Relaxed surfaces of MgFeGe2 (Pbam)

Miller indices refer to the conventional cell with roughly a = 9.2 Å, b = 10.1 Å, c = 8.0 Å. A slab's termination, or an adsorbate's site, needn't be the most stable one. Unless it was free, the lattice is the bulk crystal's, which may come from another functional.

A (100) slab (24 Fe, 48 Ge and 24 Mg atoms), relaxed in r2SCAN:
96
Lattice="8.1756 0 0 0 9.9591 0 0 0 31.3827" pbc="T T F"
Ge 2.762 1.909 7.106
Ge 5.412 1.909 7.106
Mg 8.174 1.753 7.194
Mg 1.974 4.575 7.153
Mg 6.199 4.575 7.154
Ge 4.087 9.002 7.587
Ge 8.174 8.974 7.553
Ge 8.174 6.324 7.651
Ge 4.086 6.185 7.843
Fe 2.039 7.52 8.163
Fe 6.134 7.52 8.163
Fe 2.035 0.013 8.709
Fe 6.138 0.012 8.709
Ge 4.087 3.64 8.921
Ge 8.175 3.823 9.087
Fe 2.03 2.425 9.521
Fe 6.144 2.425 9.521
Ge 4.087 0.9 9.803
Ge 8.175 0.956 9.877
Mg 2.032 5.427 10.238
Mg 6.142 5.427 10.238
Mg 8.174 7.99 10.186
Ge 2.841 8.113 10.365
Ge 5.332 8.113 10.365
Mg 1.983 0.43 11.772
Mg 6.191 0.43 11.771
Ge 2.818 3.182 11.797
Ge 5.356 3.182 11.797
Mg 8.175 3.176 11.788
Ge -0.001 5.954 12.147
Ge 4.087 5.845 12.214
Fe 2.03 7.478 12.657
Fe 6.145 7.478 12.657
Ge -0.001 8.735 12.921
Ge 4.087 8.66 13.206
Fe 1.99 4.975 13.383
Fe 6.185 4.975 13.383
Ge 4.087 1.302 13.546
Ge 0 1.233 13.763
Fe 2.037 2.508 14.119
Fe 6.138 2.509 14.119
Ge 4.087 4.125 14.543
Ge 0 3.979 14.553
Mg 0 6.793 14.898
Ge 2.818 6.79 14.971
Ge 5.357 6.79 14.971
Mg 1.955 9.509 14.959
Mg 6.22 9.509 14.959
Ge 2.819 1.81 16.412
Ge 5.357 1.81 16.412
Mg 1.955 4.53 16.423
Mg 6.221 4.53 16.423
Mg 0 1.813 16.484
Ge 0 8.958 16.83
Ge 4.088 9.105 16.84
Fe 2.038 7.488 17.264
Fe 6.138 7.488 17.264
Ge 0 6.212 17.62
Ge 4.088 6.282 17.837
Fe 1.991 9.954 18
Fe 6.186 9.954 18
Ge 4.088 3.681 18.177
Ge 0.001 3.756 18.462
Fe 2.031 2.498 18.725
Fe 6.146 2.498 18.725
Ge 4.088 0.866 19.169
Ge 0.001 0.974 19.236
Mg 1.984 5.409 19.611
Mg 6.192 5.41 19.611
Mg 0.001 8.156 19.594
Ge 2.82 8.161 19.585
Ge 5.357 8.161 19.586
Ge 2.843 3.134 21.018
Ge 5.335 3.134 21.018
Mg 2.034 0.448 21.144
Mg 6.144 0.448 21.145
Mg 0.001 3.01 21.196
Ge 0.001 5.936 21.505
Ge 4.089 5.879 21.58
Fe 2.032 7.404 21.862
Fe 6.146 7.405 21.862
Ge 0.001 8.803 22.296
Ge 4.089 8.62 22.461
Fe 2.038 4.992 22.674
Fe 6.14 4.992 22.674
Fe 2.042 2.54 23.22
Fe 6.136 2.54 23.22
Ge 4.089 1.205 23.539
Ge 0.001 1.344 23.731
Ge 0.001 3.995 23.83
Ge 4.089 4.022 23.796
Mg 0.001 6.733 24.189
Mg 1.977 9.555 24.229
Mg 6.202 9.555 24.229
Ge 2.764 6.889 24.277
Ge 5.414 6.889 24.277

A (110) slab (24 Fe, 48 Ge and 24 Mg atoms), relaxed in r2SCAN:
96
Lattice="8.1756 0 0 0 13.5961 0 0 0 26.7821" pbc="T T F"
Ge 0.001 1.838 6.979
Ge 4.089 2.01 7.354
Ge 2.743 6.539 7.553
Ge 5.432 6.539 7.552
Mg 0 6.633 7.633
Ge 4.088 9.02 7.644
Ge 0 9.356 7.583
Mg 2.04 11.26 7.558
Mg 6.136 11.259 7.558
Fe 2.016 0.861 7.96
Fe 6.161 0.861 7.96
Mg 1.898 3.79 7.967
Mg 6.278 3.789 7.966
Ge 4.088 13.045 8.054
Ge 0 13.057 8.207
Fe 2.005 8.618 8.917
Fe 6.17 8.618 8.916
Ge 4.088 4.975 9.527
Ge 0 4.766 9.741
Mg 0 1.873 9.834
Ge 2.838 1.939 9.979
Ge 5.338 1.938 9.979
Fe 2 6.307 10.031
Fe 6.175 6.307 10.031
Mg 0 10.728 10.035
Fe 2.025 13.068 10.014
Fe 6.151 13.068 10.013
Ge 4.088 7.718 10.11
Ge 2.832 10.686 10.127
Ge 5.343 10.685 10.127
Ge 0 7.827 10.169
Fe 2.033 3.984 11.14
Fe 6.142 3.983 11.14
Ge 4.088 13.269 11.378
Ge 0 13.161 11.467
Mg 1.981 8.68 11.925
Mg 6.194 8.68 11.925
Fe 2.026 11.809 12.248
Fe 6.149 11.809 12.248
Ge 0 3.273 12.251
Ge 4.088 3.46 12.354
Mg -0.001 6.018 12.368
Ge 2.823 6.025 12.391
Ge 5.352 6.025 12.391
Mg 1.936 1.229 12.555
Mg 6.239 1.229 12.555
Ge 0 10.604 12.828
Ge 4.088 10.574 12.762
Ge 0 8.299 13.954
Ge 4.088 8.329 14.02
Mg 1.936 4.078 14.227
Mg 6.239 4.078 14.227
Ge 4.088 1.847 14.428
Mg -0.001 12.885 14.414
Ge 2.823 12.878 14.391
Ge 5.352 12.879 14.391
Ge 0 2.035 14.531
Fe 2.026 7.095 14.534
Fe 6.149 7.095 14.534
Mg 1.981 10.223 14.857
Mg 6.194 10.223 14.857
Ge 0 5.742 15.315
Ge 4.088 5.635 15.404
Fe 2.033 1.324 15.642
Fe 6.142 1.324 15.642
Ge 0 11.076 16.614
Mg 0 8.175 16.747
Ge 2.832 8.218 16.655
Ge 5.343 8.218 16.655
Ge 4.088 11.185 16.672
Ge 2.838 3.368 16.803
Ge 5.338 3.369 16.803
Fe 2.025 5.836 16.768
Fe 6.151 5.836 16.769
Fe 2 12.596 16.751
Fe 6.175 12.597 16.751
Mg 0 3.434 16.948
Ge 0 0.541 17.041
Ge 4.088 0.332 17.255
Fe 2.005 10.285 17.865
Fe 6.17 10.285 17.866
Ge 0 5.846 18.575
Ge 4.088 5.859 18.728
Mg 1.898 1.517 18.815
Mg 6.278 1.518 18.816
Fe 2.016 4.446 18.822
Fe 6.161 4.446 18.822
Ge 4.088 9.884 19.138
Mg 0 12.27 19.149
Mg 2.04 7.643 19.224
Mg 6.136 7.644 19.224
Ge 0 9.547 19.199
Ge 2.743 12.365 19.23
Ge 5.432 12.365 19.23
Ge 4.089 3.297 19.428
Ge 0.001 3.469 19.803

A (010) slab (24 Fe, 48 Ge and 24 Mg atoms), relaxed in r2SCAN with the first 52 atoms held:
96
Lattice="8.1756 0 0 0 9.2559 0 0 0 34.0012" pbc="T T F"
Ge 4.088 4.822 11.839
Ge 0 5.019 11.903
Ge 0 1.181 12.14
Ge 4.088 1.16 12.259
Mg 1.966 3.039 12.67
Mg 6.209 3.039 12.67
Fe 2.001 0 13.13
Fe 6.175 0 13.13
Mg 1.966 6.217 13.59
Mg 6.209 6.217 13.59
Ge 4.088 8.095 14.001
Ge 0 8.075 14.12
Ge 0 4.236 14.357
Ge 4.088 4.433 14.421
Mg 0 1.551 14.936
Ge 2.821 1.589 14.933
Ge 5.355 1.589 14.933
Fe 2.036 3.891 15.629
Fe 6.139 3.891 15.629
Fe 2.036 8.519 15.61
Fe 6.139 8.519 15.61
Mg 0 6.179 16.303
Ge 2.821 6.217 16.306
Ge 5.355 6.217 16.306
Ge 4.088 9.061 16.818
Ge 0 8.864 16.882
Ge 0 3.447 17.119
Ge 4.088 3.468 17.239
Mg 1.966 1.589 17.65
Mg 6.209 1.589 17.65
Fe 2.001 4.628 18.11
Fe 6.175 4.628 18.11
Mg 1.966 7.667 18.569
Mg 6.209 7.667 18.569
Ge 4.088 5.788 18.981
Ge 0 5.809 19.1
Ge 0 0.391 19.337
Ge 4.088 0.194 19.401
Ge 2.821 3.038 19.913
Ge 5.355 3.038 19.913
Mg 0 3.077 19.916
Fe 2.036 0.737 20.609
Fe 6.139 0.737 20.609
Fe 2.036 5.365 20.59
Fe 6.139 5.365 20.59
Mg 0 7.704 21.283
Ge 2.821 7.666 21.286
Ge 5.355 7.666 21.286
Ge 4.088 4.822 21.798
Ge 0 5.019 21.862
Ge 0 1.181 22.099
Ge 4.088 1.16 22.218
Ge 8.174 3.88 7.185
Ge 4.087 3.566 7.373
Mg 1.91 1.768 7.766
Mg 6.264 1.767 7.767
Fe 2.031 4.551 8.334
Fe 6.142 4.551 8.335
Mg 2.003 7.604 8.606
Mg 6.172 7.603 8.606
Ge 4.087 5.847 8.668
Ge 0 0.215 8.887
Ge -0.001 5.729 9.024
Ge 4.088 0.278 9.32
Mg -0.001 2.959 9.948
Ge 2.839 3.018 10.033
Ge 5.336 3.018 10.033
Fe 1.996 0.749 10.686
Fe 6.179 0.748 10.687
Fe 2.036 5.384 10.67
Fe 6.139 5.382 10.671
Mg 0 7.778 11.211
Ge 2.822 7.694 11.297
Ge 5.353 7.693 11.298
Mg 2.013 3.003 22.684
Mg 6.162 3.003 22.684
Fe 2.015 0.012 23.06
Fe 6.161 0.013 23.059
Mg 1.984 6.171 23.508
Mg 6.192 6.172 23.508
Ge 4.088 8.084 24.003
Ge 0 8.045 24.089
Ge 0 4.172 24.296
Ge 4.088 4.432 24.414
Mg 0.001 1.508 24.981
Ge 2.798 1.504 25.106
Ge 5.379 1.506 25.106
Fe 2.009 3.901 25.385
Fe 6.167 3.903 25.384
Fe 2.022 8.387 25.434
Fe 6.154 8.388 25.435
Mg 0 6.016 26.291
Ge 2.778 6.084 26.284
Ge 5.397 6.085 26.285
Ge 4.087 8.64 26.688
Ge 0.001 8.673 26.746

A (001) slab (24 Fe, 48 Ge and 24 Mg atoms), relaxed in r2SCAN with the first 36 atoms held:
96
Lattice="9.2559 0 0 0 9.9591 0 0 0 29.4043" pbc="T T F"
Fe 0 0 13.248
Mg 6.217 0.46 13.214
Mg 1.589 4.52 13.214
Fe 4.628 4.98 13.248
Mg 7.667 5.439 13.214
Mg 3.039 9.499 13.214
Fe 3.891 2.499 13.284
Fe 8.519 2.48 13.284
Fe 0.737 7.479 13.284
Fe 5.365 7.46 13.284
Ge 1.589 1.803 14.069
Ge 6.217 3.176 14.069
Ge 3.038 6.783 14.069
Ge 7.666 8.156 14.069
Ge 8.095 0.871 15.336
Ge 4.433 1.291 15.336
Ge 9.061 3.688 15.336
Ge 3.468 4.109 15.336
Ge 5.788 5.851 15.336
Ge 0.194 6.271 15.336
Ge 4.822 8.668 15.336
Ge 1.16 9.088 15.336
Ge 1.589 1.803 16.602
Ge 6.217 3.176 16.602
Ge 3.038 6.783 16.602
Ge 7.666 8.156 16.602
Fe 0 0 17.423
Fe 3.891 2.499 17.387
Fe 8.519 2.48 17.387
Fe 4.628 4.98 17.423
Fe 0.737 7.479 17.387
Fe 5.365 7.46 17.387
Mg 6.217 0.46 17.457
Mg 1.589 4.52 17.457
Mg 7.667 5.439 17.457
Mg 3.039 9.499 17.457
Ge 4.456 1.496 6.983
Ge 9.084 3.484 6.982
Ge 0.171 6.476 6.982
Ge 4.8 8.463 6.983
Ge 8.375 0.989 7.07
Ge 3.747 3.991 7.07
Ge 5.509 5.968 7.07
Ge 0.881 8.97 7.07
Ge 1.362 2.01 8.366
Ge 5.99 2.969 8.366
Ge 3.266 6.99 8.366
Ge 7.894 7.949 8.366
Mg 6.273 0.235 9.027
Mg 1.645 4.745 9.028
Mg 7.611 5.214 9.028
Mg 2.983 9.724 9.027
Fe 0 0 9.282
Fe 8.283 2.402 9.285
Fe 3.656 2.578 9.285
Fe 4.628 4.98 9.282
Fe 5.6 7.381 9.285
Fe 0.973 7.557 9.285
Ge 8.028 0.945 11.247
Ge 4.142 1.183 11.212
Mg 1.477 1.87 11.213
Mg 6.105 3.11 11.213
Ge 8.77 3.797 11.212
Ge 3.4 4.035 11.248
Ge 5.855 5.924 11.248
Ge 0.486 6.162 11.212
Mg 3.151 6.849 11.213
Mg 7.779 8.089 11.213
Ge 5.114 8.776 11.212
Ge 1.228 9.014 11.247
Ge 8.058 0.975 19.4
Ge 4.249 1.197 19.438
Mg 1.55 1.824 19.399
Mg 6.178 3.156 19.399
Ge 8.877 3.782 19.438
Ge 3.43 4.004 19.4
Ge 5.826 5.955 19.4
Ge 0.379 6.177 19.438
Mg 3.078 6.803 19.399
Mg 7.705 8.135 19.399
Ge 5.007 8.762 19.438
Ge 1.198 8.984 19.4
Fe 0 0 21.334
Fe 4.628 4.98 21.334
Fe 8.386 2.429 21.413
Fe 3.758 2.55 21.413
Fe 5.497 7.409 21.413
Fe 0.87 7.53 21.413
Mg 6.313 0.379 21.591
Mg 1.685 4.601 21.591
Mg 7.571 5.359 21.591
Mg 2.943 9.58 21.591
Ge 1.437 1.897 22.18
Ge 6.065 3.083 22.18
Ge 3.191 6.876 22.18
Ge 7.819 8.062 22.18
